Relaxed structures: P42/nmc HfO2(001) on C2/c SrSiO3(11-1)

6 cells of HfO2(001) on 1 of SrSiO3(11-1), with [100] along [1-10]; the film is strained by +2.4% and −0.4% in the plane and −0.2% along its normal. The learned potential PET-MAD placed the film on the substrate, for up to three pairs of terminations. DFT then relaxed up to 6 Å on each side of the interface, with the rest of the substrate held and the rest of the film rigid, and the same atoms of each slab alone.

The interface (42 Hf, 156 O, 24 Si and 24 Sr atoms), relaxed in r2SCAN+rVV10:
246
Lattice="7.1017 0 0 -0.0818 10.9422 0 0 0 56" pbc="T T F"
O 2.866 5.192 6.926
O 3.139 7.919 7.827
Si 3.394 6.341 7.855
O 5.063 6.262 8.094
Sr 1.751 3.675 8.402
Sr 5.389 8.805 8.454
O 0.516 9.973 8.692
O 6.81 4.489 9.062
Si 6.014 5.825 9.358
O 2.726 5.9 9.377
O 0.778 1.711 9.591
Si 0.359 0.181 9.745
O 6.703 7.186 9.859
O 5.786 0.215 9.979
Sr 1.844 8.245 10.044
Sr 5.508 2.799 10.376
O 5.002 5.372 10.614
O 4.089 9.213 10.636
O 3.049 3.68 10.694
Si 3.348 5.262 10.761
Si 4.751 10.546 11.213
O 0.933 10.626 11.208
O 4.061 0.874 11.775
O 2.963 6.241 11.944
Sr 1.945 1.974 12.127
Sr 5.394 7.397 12.255
O 5.778 10.067 12.432
O 6.55 2.956 12.479
Si 0.339 10.011 12.646
O 0.718 8.472 12.717
O 6.49 5.61 13.505
Si 6.874 4.065 13.576
O 0.755 0.148 13.781
O 1.429 4.017 13.796
Sr 1.819 6.657 14.002
Sr 5.349 1.146 14.101
O 4.256 7.715 14.391
O 3.203 2.249 14.512
Si 2.445 3.549 15.038
O 6.235 3.499 15.011
O 4.216 10.338 15.444
Si 3.869 8.786 15.503
O 3.139 4.88 15.578
O 2.214 8.689 15.696
Sr 1.861 0.386 15.974
Sr 5.371 5.857 15.974
O 1.425 3.025 16.252
Si 6.872 2.928 16.445
O 0.5 6.833 16.37
O 6.525 1.375 16.504
Si 1.194 8.165 16.91
O 4.506 8.214 16.937
O 0.436 9.464 17.436
O 6.485 3.998 17.557
Sr 5.392 10.568 17.848
Sr 1.82 5.056 17.946
O 2.966 0.623 18.168
O 2.211 7.697 18.152
O 4.251 6.104 18.443
Si 3.867 7.649 18.372
O 2.921 3.267 19.202
Si 3.306 1.722 19.273
O 4.962 1.674 19.494
O 4.207 8.748 19.478
Sr 5.352 4.315 19.7
Sr 1.699 9.745 19.798
O 0.688 5.372 20.088
O 6.655 10.849 20.21
O 2.666 1.157 20.709
Si 5.978 1.206 20.735
O 0.648 7.995 21.142
Si 0.301 6.443 21.201
O 6.672 2.537 21.276
O 5.747 6.346 21.394
Sr 1.802 3.514 21.672
Sr 5.312 8.985 21.672
O 4.958 0.682 21.949
Si 3.303 0.585 22.142
O 4.033 4.491 22.067
O 2.874 9.975 22.201
Si 4.727 5.822 22.608
O 0.937 5.872 22.634
O 3.969 7.122 23.133
O 2.916 1.656 23.255
Sr 1.823 8.225 23.545
Sr 5.353 2.713 23.644
O 5.744 5.354 23.85
O 6.417 9.223 23.865
O 0.682 3.761 24.141
Si 0.298 5.306 24.07
O 6.46 0.914 24.882
Si 6.755 10.318 24.98
O 0.628 6.423 25.162
O 1.311 10.257 25.216
Sr 1.768 1.944 25.391
Sr 5.22 7.425 25.488
O 4.283 3.095 25.802
O 3.098 8.508 25.897
O 6.129 9.732 26.41
Si 2.33 9.79 26.455
Si 3.8 4.144 26.885
O 4.093 5.721 26.909
O 3.076 0.177 27.032
O 2.149 4.007 26.972
Sr 1.639 6.614 27.278
Sr 5.323 1.12 27.537
O 0.429 2.149 27.663
O 1.346 9.183 27.662
Si 6.779 9.215 27.866
O 6.38 7.67 27.95
Si 1.059 3.527 28.156
O 4.367 3.612 28.371
O 0.238 4.853 28.441
O 6.488 10.345 28.924
Sr 5.421 5.878 29.188
Sr 1.69 0.387 29.445
O 2.009 3.139 29.442
Si 3.604 2.964 29.678
O 4.02 1.427 29.817
O 4.124 3.721 30.993
O 6.153 1.612 31.46
O 2.247 5.657 31.503
O 5.484 8.902 31.5
O 1.92 9.178 31.48
O 5.876 5.649 31.568
O 2.24 1.473 31.677
Hf 4.279 1.767 32.185
Hf 4.016 5.24 32.521
Hf 0.563 5.452 32.495
Hf 0.099 9.018 32.469
Hf 3.716 9.033 32.514
Hf 0.577 1.7 32.69
O 4.054 10.919 33.203
O 0.562 3.624 33.308
O 3.926 7.174 33.336
O 0.387 7.255 33.417
O 3.9 3.412 33.496
O 0.277 10.739 33.479
O 5.806 1.769 34.079
O 2.176 5.394 34.12
O 2.264 9.033 34.143
O 5.606 8.994 34.147
O 5.584 5.297 34.16
O 1.945 1.658 34.354
Hf 5.525 10.906 34.987
Hf 5.519 3.517 35.131
Hf 2.041 3.585 35.057
Hf 2.03 7.239 35.05
Hf 5.534 7.191 35.056
Hf 1.911 10.793 35.171
O 0.264 3.35 36.034
O 0.253 6.971 36.026
O 3.788 10.645 36.006
O 3.773 3.267 36.121
O 3.77 6.952 36.053
O 0.13 10.557 36.101
O 5.603 1.385 36.734
O 2.036 1.222 36.839
O 2.023 4.974 36.767
O 5.559 4.966 36.783
O 5.535 8.539 36.786
O 1.995 8.676 36.751
Hf 0.268 1.035 37.773
Hf 3.819 1.035 37.773
Hf 0.241 4.682 37.773
Hf 3.792 4.682 37.773
Hf 0.213 8.33 37.773
Hf 3.764 8.33 37.773
O 0.254 2.858 38.786
O 3.805 2.858 38.786
O 0.227 6.506 38.786
O 3.778 6.506 38.786
O 0.2 10.153 38.786
O 3.751 10.153 38.786
O 2.043 1.035 39.31
O 5.594 1.035 39.31
O 2.016 4.682 39.31
O 5.567 4.682 39.31
O 1.989 8.33 39.31
O 5.54 8.33 39.31
Hf 2.03 2.859 40.324
Hf 5.581 2.859 40.324
Hf 2.002 6.506 40.324
Hf 5.553 6.506 40.324
Hf 1.975 10.153 40.324
Hf 5.526 10.153 40.324
O 0.254 2.859 41.368
O 3.805 2.859 41.368
O 0.227 6.506 41.368
O 3.778 6.506 41.368
O 0.2 10.153 41.368
O 3.751 10.153 41.368
O 2.044 1.035 41.869
O 5.594 1.035 41.869
O 2.016 4.683 41.869
O 5.567 4.683 41.869
O 1.989 8.33 41.869
O 5.54 8.33 41.869
Hf 0.268 1.035 42.914
Hf 3.819 1.035 42.914
Hf 0.241 4.682 42.914
Hf 3.792 4.682 42.914
Hf 0.213 8.33 42.914
Hf 3.764 8.33 42.914
O 0.255 2.859 43.897
O 3.805 2.859 43.897
O 0.227 6.506 43.897
O 3.778 6.506 43.897
O 0.2 10.153 43.897
O 3.751 10.153 43.897
O 2.037 1.036 44.523
O 5.588 1.036 44.523
O 2.01 4.683 44.523
O 5.561 4.683 44.523
O 1.983 8.331 44.523
O 5.534 8.331 44.523
Hf 2.008 2.859 45.489
Hf 5.558 2.859 45.489
Hf 1.98 6.507 45.489
Hf 5.531 6.507 45.489
Hf 1.953 10.154 45.489
Hf 5.504 10.154 45.489
O 0.235 2.869 46.466
O 3.786 2.869 46.466
O 0.207 6.516 46.466
O 3.758 6.516 46.466
O 0.18 10.164 46.466
O 3.731 10.164 46.466
O 2.023 1.048 47.219
O 5.574 1.048 47.219
O 1.996 4.696 47.219
O 5.547 4.696 47.219
O 1.969 8.343 47.219
O 5.519 8.343 47.219
Hf 0.246 1.045 48.154
Hf 3.797 1.045 48.154
Hf 0.219 4.692 48.154
Hf 3.77 4.692 48.154
Hf 0.192 8.34 48.154
Hf 3.743 8.34 48.154
O 0.229 2.869 49.058
O 3.78 2.869 49.058
O 0.202 6.517 49.058
O 3.753 6.517 49.058
O 0.174 10.164 49.058
O 3.725 10.164 49.058

The strained slab of P42/nmc HfO2(001) alone (42 Hf and 84 O atoms), relaxed in r2SCAN+rVV10:
126
Lattice="7.1017 0 0 -0.0818 10.9422 0 0 0 30.72" pbc="T T F"
O 2.156 1.892 6.603
O 5.707 1.891 6.603
O 2.127 5.562 6.605
O 5.679 5.563 6.605
O 1.803 9.194 6.606
O 5.353 9.193 6.605
Hf 0.405 1.894 7.544
Hf 3.956 1.894 7.543
Hf 0.375 5.553 7.547
Hf 3.926 5.553 7.546
Hf -0.002 9.192 7.544
Hf 3.549 9.192 7.544
O 0.262 0.07 8.425
O 3.813 0.071 8.426
O 0.271 3.721 8.417
O 3.823 3.721 8.417
O 0.213 7.373 8.431
O 3.762 7.373 8.431
O 1.983 1.882 9.219
O 5.535 1.882 9.219
O 1.96 5.532 9.221
O 5.512 5.532 9.22
O 2.045 9.177 9.229
O 5.594 9.177 9.229
Hf 2.047 0.092 10.12
Hf 5.598 0.092 10.12
Hf 2.007 3.739 10.116
Hf 5.558 3.739 10.116
Hf 1.997 7.385 10.122
Hf 5.548 7.385 10.123
O 0.237 3.418 11.082
O 3.789 3.418 11.082
O 0.217 7.061 11.09
O 3.768 7.061 11.089
O 0.193 10.713 11.087
O 3.744 10.713 11.087
O 2.045 1.374 11.872
O 5.596 1.373 11.872
O 2.014 5.018 11.872
O 5.565 5.018 11.872
O 1.987 8.667 11.874
O 5.538 8.668 11.873
Hf 0.269 1.029 12.855
Hf 3.819 1.029 12.855
Hf 0.241 4.677 12.855
Hf 3.792 4.677 12.855
Hf 0.214 8.324 12.855
Hf 3.765 8.324 12.855
O 0.255 2.853 13.869
O 3.806 2.853 13.869
O 0.227 6.5 13.869
O 3.778 6.5 13.869
O 0.2 10.148 13.869
O 3.751 10.148 13.869
O 2.044 1.029 14.393
O 5.595 1.029 14.393
O 2.017 4.677 14.393
O 5.568 4.677 14.393
O 1.989 8.324 14.393
O 5.54 8.324 14.393
Hf 2.03 2.853 15.406
Hf 5.581 2.853 15.406
Hf 2.003 6.5 15.406
Hf 5.554 6.5 15.406
Hf 1.976 10.148 15.406
Hf 5.527 10.148 15.406
O 0.255 2.853 16.451
O 3.806 2.853 16.451
O 0.228 6.5 16.451
O 3.778 6.5 16.451
O 0.2 10.148 16.451
O 3.751 10.148 16.451
O 2.044 1.03 16.952
O 5.595 1.03 16.952
O 2.017 4.677 16.952
O 5.568 4.677 16.952
O 1.99 8.324 16.952
O 5.54 8.324 16.952
Hf 0.269 1.029 17.996
Hf 3.819 1.029 17.996
Hf 0.241 4.677 17.996
Hf 3.792 4.677 17.996
Hf 0.214 8.324 17.996
Hf 3.765 8.324 17.996
O 0.255 2.853 18.98
O 3.806 2.853 18.98
O 0.228 6.5 18.98
O 3.779 6.5 18.98
O 0.201 10.148 18.98
O 3.751 10.148 18.98
O 2.038 1.03 19.605
O 5.588 1.03 19.605
O 2.01 4.678 19.605
O 5.561 4.678 19.605
O 1.983 8.325 19.605
O 5.534 8.325 19.605
Hf 2.008 2.854 20.572
Hf 5.559 2.854 20.572
Hf 1.981 6.501 20.572
Hf 5.532 6.501 20.572
Hf 1.954 10.149 20.572
Hf 5.504 10.149 20.572
O 0.235 2.864 21.548
O 3.786 2.864 21.548
O 0.208 6.511 21.548
O 3.759 6.511 21.548
O 0.181 10.158 21.548
O 3.732 10.158 21.548
O 2.024 1.043 22.301
O 5.574 1.043 22.301
O 1.996 4.69 22.301
O 5.547 4.69 22.301
O 1.969 8.338 22.301
O 5.52 8.338 22.301
Hf 0.247 1.04 23.236
Hf 3.798 1.04 23.236
Hf 0.22 4.687 23.236
Hf 3.771 4.687 23.236
Hf 0.192 8.334 23.236
Hf 3.743 8.334 23.236
O 0.23 2.864 24.14
O 3.78 2.864 24.14
O 0.202 6.511 24.14
O 3.753 6.511 24.14
O 0.175 10.159 24.14
O 3.726 10.159 24.14
